Relaxed structures: P21/c ZrO2(11-1) on F-43m CdTe(100)

2 cells of ZrO2(11-1) on 4 of CdTe(100), with [101] along [001]; the film is strained by −0.3% and −3.9% in the plane and +2.0% along its normal. The learned potential PET-MAD placed the film on the substrate, for up to three pairs of terminations. DFT then relaxed up to 6 Å on each side of the interface, with the rest of the substrate held and the rest of the film rigid, and the same atoms of each slab alone.

The strained slab of P21/c ZrO2(11-1) alone (96 O and 48 Zr atoms), relaxed in r2SCAN+rVV10:
144
Lattice="4.6152 4.6152 0 -9.2304 9.2304 0 0 0 32" pbc="T T F"
O 0.011 6.076 6.697
O -6.912 8.383 6.697
O -1.946 2.852 7.104
O -4.253 9.775 7.104
O 4.058 4.122 7.211
O -2.865 6.43 7.21
O 0.425 3.507 7.496
O -1.882 10.43 7.496
Zr -1.267 4.864 7.573
Zr -3.575 11.786 7.572
Zr -0.436 1.597 7.865
Zr -2.744 8.52 7.865
O -0.69 8.315 8.02
O -7.613 10.622 8.02
Zr 2.349 3.371 8.159
Zr -4.574 5.679 8.158
Zr 0.92 7.005 8.181
Zr -6.003 9.312 8.181
O 2.324 5.394 8.672
O -4.599 7.702 8.672
O -3.017 4.417 8.885
O -5.325 11.339 8.885
O -0.462 5.647 9.236
O -7.385 7.954 9.236
O -0.492 2.071 9.855
O -2.8 8.994 9.855
O 1.965 3.393 10.253
O -4.957 5.7 10.253
O 1.241 7.031 10.493
O -5.681 9.339 10.493
Zr 2.662 5.399 10.808
Zr -4.261 7.707 10.808
O -2.617 6.434 10.874
O -4.924 13.357 10.873
Zr -3.333 4.437 11.066
Zr -5.641 11.36 11.066
Zr -0.619 6.205 11.238
Zr -7.542 8.512 11.238
Zr 0.294 2.993 11.535
O -1.347 4.228 11.463
Zr -2.014 9.916 11.535
O -3.655 11.151 11.463
O -0.613 8.244 11.834
O -7.536 10.552 11.834
O 0.999 4.97 12.067
O -5.924 7.278 12.067
O -1.114 1.69 12.431
O -3.421 8.612 12.431
O -3.479 4.929 13.107
O -5.787 11.852 13.107
O -0.98 6.245 13.484
O -7.902 8.552 13.484
O 0.615 2.999 13.702
O -1.693 9.922 13.702
Zr -0.288 8.242 14.019
Zr -7.211 10.55 14.019
O 1.348 6.988 14.129
O -5.574 9.295 14.129
Zr 0.613 5.026 14.312
Zr -6.309 7.334 14.312
Zr -1.261 2.145 14.454
Zr -3.568 9.068 14.454
O 2.62 4.799 14.64
O -4.303 7.107 14.64
Zr -2.666 5.854 14.747
Zr -4.973 12.776 14.747
O -1.264 4.175 15.064
O -3.571 11.098 15.064
O 0.335 0.927 15.283
O -1.973 7.85 15.283
O -4.089 4.547 15.66
O -6.397 11.47 15.66
O 0.468 5.48 16.336
O -6.455 7.787 16.336
O -1.647 2.18 16.713
O -3.955 9.103 16.713
O -2.361 5.857 16.931
O -4.668 12.78 16.931
Zr -0.956 4.177 17.248
Zr -3.264 11.1 17.248
O 0.681 2.923 17.358
O -1.627 9.845 17.358
Zr -0.054 0.961 17.541
Zr -2.362 7.884 17.541
Zr 2.687 2.696 17.683
Zr -4.236 5.003 17.683
O -0.356 7.657 17.869
O -7.279 9.964 17.869
Zr 1.282 6.404 17.976
Zr -5.641 8.711 17.976
O 2.684 4.725 18.293
O -4.239 7.033 18.293
O -2.64 3.785 18.512
O -4.948 10.708 18.512
O -0.142 5.098 18.889
O -7.065 7.405 18.889
O -0.2 1.415 19.565
O -2.507 8.338 19.565
O 2.3 2.73 19.942
O -4.623 5.038 19.942
O 1.6 6.399 20.157
O -5.322 8.707 20.157
Zr 3.001 4.723 20.462
O -2.285 5.795 20.536
Zr -3.922 7.031 20.462
O -4.593 12.718 20.536
Zr -3.009 3.818 20.766
Zr -5.316 10.741 20.766
Zr -0.292 5.586 20.932
Zr -7.215 7.894 20.932
O -1.005 3.596 21.117
O -3.313 10.519 21.117
Zr 0.633 2.318 21.194
Zr -1.675 9.241 21.194
O -0.25 7.602 21.521
O -7.173 9.91 21.521
O 1.331 4.327 21.741
O -5.592 6.635 21.741
O -0.831 1.04 22.142
O -3.138 7.962 22.142
O -3.158 4.367 22.768
O -5.465 11.29 22.768
O -0.608 5.6 23.12
O -7.531 7.908 23.12
O 0.977 2.321 23.325
O -1.33 9.243 23.325
Zr 0.94 4.341 23.837
Zr -5.983 6.649 23.837
Zr 0.061 7.625 23.818
Zr -6.862 9.933 23.818
O 1.676 6.326 23.992
O -5.247 8.634 23.992
Zr -0.884 1.502 24.13
Zr -3.191 8.425 24.13
Zr -2.37 5.154 24.433
Zr -4.677 12.077 24.433
O 2.866 4.206 24.501
O -4.057 6.513 24.501
O -0.757 3.585 24.799
O -3.065 10.508 24.799
O -1.689 7.169 24.893
O -8.612 9.476 24.893
O -3.647 3.956 25.311
O -5.954 10.879 25.311

The interface (28 Cd, 96 O, 28 Te and 48 Zr atoms), relaxed in r2SCAN+rVV10:
200
Lattice="4.6152 4.6152 0 -9.2304 9.2304 0 0 0 57.6" pbc="T T F"
Te -0.024 2.299 7.236
Te -4.64 6.915 7.236
Cd 0.002 0.595 9.307
Cd 0.013 4.02 9.297
Cd -4.614 5.21 9.307
Cd -4.602 8.635 9.297
Te -2.304 4.622 10.821
Te 2.309 4.622 10.832
Te -6.919 9.237 10.821
Te -2.306 9.238 10.832
Cd -2.283 6.926 12.476
Cd 2.286 6.935 12.478
Cd -6.899 11.541 12.476
Cd -2.329 11.551 12.478
Te 0 2.308 14.099
Te -4.615 6.923 14.099
Te 0 6.923 14.099
Te -4.615 11.538 14.099
Cd 0 0 15.73
Cd -4.615 4.615 15.73
Cd 0 4.615 15.73
Cd -4.615 9.23 15.73
Te -2.308 4.615 17.362
Te 2.308 4.615 17.362
Te -6.923 9.23 17.362
Te -2.308 9.23 17.362
Cd -2.308 2.308 18.994
Cd 2.308 2.308 18.994
Cd -6.923 6.923 18.994
Cd -2.308 6.923 18.994
Te 0 2.308 20.625
Te -4.615 6.923 20.625
Te 0 6.923 20.625
Te -4.615 11.538 20.625
Cd 0 0 22.257
Cd -4.615 4.615 22.257
Cd 0 4.615 22.257
Cd -4.615 9.23 22.257
Te -2.308 4.615 23.889
Te 2.308 4.615 23.889
Te -6.923 9.23 23.889
Te -2.308 9.23 23.889
Cd -2.092 2.319 25.44
Cd 2.261 2.327 25.526
Cd -2.314 6.954 25.53
Cd -2.405 11.536 25.541
Te 0.15 6.91 26.97
Te 0.037 1.825 27.127
Te -4.667 6.736 27.144
Te -4.731 11.521 27.324
Cd -0.096 4.319 28.158
Cd -5.436 9.034 28.423
Cd -3.723 4.42 28.6
Cd -5.153 12.909 29.806
Te -1.664 5.16 30.158
Te -7.397 9.594 30.227
O 2.978 4.042 31.601
O -3.972 6.335 31.785
O -0.306 2.085 32.166
O -2.574 9.009 32.172
O 0.916 8.079 32.291
O -5.764 10.589 32.477
Zr 1.697 2.757 32.603
O 0.402 4.451 32.596
O -6.515 6.788 32.593
Zr -0.591 9.677 32.681
Zr -1.585 3.603 32.863
Zr -3.781 10.55 33.013
Zr -6.647 8.744 33.134
O -4.026 12.614 33.182
Zr 3.92 4.98 33.28
O -1.77 5.621 33.305
Zr 0.212 6.365 33.251
Zr -3.058 7.264 33.281
O 2.254 6.361 33.705
O -4.648 8.656 33.739
O -7.936 10.297 33.9
O -1.04 7.952 33.974
O 2.529 3.597 34.234
O -4.445 5.9 34.331
O -1.035 3.507 34.915
O -3.33 10.429 34.965
O 0.278 6.006 35.331
O -6.663 8.316 35.309
O 3.927 5.266 35.504
O -3.023 7.581 35.574
O -3.613 3.725 35.925
Zr 2.283 6.711 35.857
Zr -4.658 8.989 35.877
O -5.917 10.652 35.922
Zr -1.001 7.624 36.14
Zr -7.898 9.919 36.127
Zr 3.081 3.414 36.27
Zr -3.839 5.715 36.309
O 1.119 2.68 36.499
Zr -0.13 4.318 36.577
O -1.197 9.605 36.559
Zr -2.43 11.256 36.608
O -1.799 5.721 36.899
O -4.117 12.656 36.895
O 1.866 5.022 37.111
O -5.076 7.34 37.141
O -1.432 2.916 37.493
O -3.74 9.839 37.493
O -0.5 7.473 38.169
O -7.423 9.781 38.169
O -3.8 5.358 38.546
O -6.107 12.28 38.546
O -0.123 4.645 38.763
O -2.43 11.567 38.763
Zr -1.802 6.049 39.08
Zr -4.11 12.972 39.08
O -0.749 0.763 39.19
O -3.057 7.686 39.19
Zr 1.904 4.643 39.373
Zr -5.018 6.951 39.373
Zr -0.976 2.769 39.516
Zr -3.284 9.692 39.516
O 1.677 6.649 39.701
O -5.246 8.957 39.701
Zr 0.424 8.287 39.809
Zr -6.499 10.594 39.809
O 1.053 2.766 40.125
O -1.255 9.689 40.125
O -2.195 4.365 40.344
O -4.502 11.287 40.344
O -0.882 6.863 40.722
O -7.805 9.171 40.722
O 2.358 4.498 41.397
O -4.565 6.806 41.397
O -0.942 2.382 41.774
O -3.25 9.305 41.774
O 0.427 8.592 41.992
O -6.495 10.9 41.992
Zr 1.056 3.074 42.309
Zr -1.252 9.996 42.309
O -0.199 4.71 42.419
O -2.507 11.633 42.419
Zr -2.16 3.975 42.602
Zr -4.468 10.898 42.602
Zr -0.426 6.716 42.744
Zr -7.349 9.024 42.744
O -2.388 5.982 42.93
O -4.695 12.904 42.93
Zr 3.282 5.311 43.037
Zr -3.641 7.619 43.037
O 1.603 6.713 43.354
O -5.319 9.021 43.354
O 0.663 1.389 43.573
O -1.644 8.312 43.573
O 1.976 3.888 43.95
O -4.947 6.195 43.95
O -1.707 3.83 44.626
O -4.015 10.753 44.626
O -0.392 6.33 45.003
O -7.315 8.637 45.003
O 3.277 5.63 45.218
O -3.645 7.938 45.218
Zr 1.602 7.03 45.523
Zr -5.321 9.338 45.523
O 0.366 8.668 45.598
O -6.557 10.975 45.598
Zr 0.696 1.021 45.827
Zr -1.611 7.944 45.827
Zr 2.465 3.738 45.993
Zr -4.458 6.045 45.993
O 0.474 3.025 46.178
O -1.833 9.947 46.178
Zr -0.803 4.663 46.255
Zr -3.111 11.585 46.255
O -2.442 6.087 46.582
O -4.75 13.01 46.582
O 1.205 5.361 46.803
O -5.717 7.668 46.803
O -2.082 3.199 47.203
O -4.39 10.122 47.203
O -1.062 7.795 47.83
O -7.985 10.103 47.83
O 2.478 3.421 48.181
O -4.444 5.729 48.181
O -0.801 5.007 48.386
O -3.109 11.93 48.386
Zr 1.219 4.97 48.898
Zr -2.419 6.399 48.88
Zr -5.704 7.277 48.898
Zr -4.727 13.321 48.88
O 3.205 5.706 49.053
O -3.718 8.014 49.053
Zr -1.619 3.146 49.191
Zr -3.927 10.069 49.191
Zr -0.275 8.583 49.494
Zr -7.198 10.89 49.494
O 1.084 6.896 49.562
O -5.839 9.203 49.562
O 0.464 3.272 49.86
O -1.844 10.195 49.86
O -2.876 4.648 49.954
O -5.183 11.571 49.954
O -1.473 7.306 50.373
O -8.396 9.613 50.373
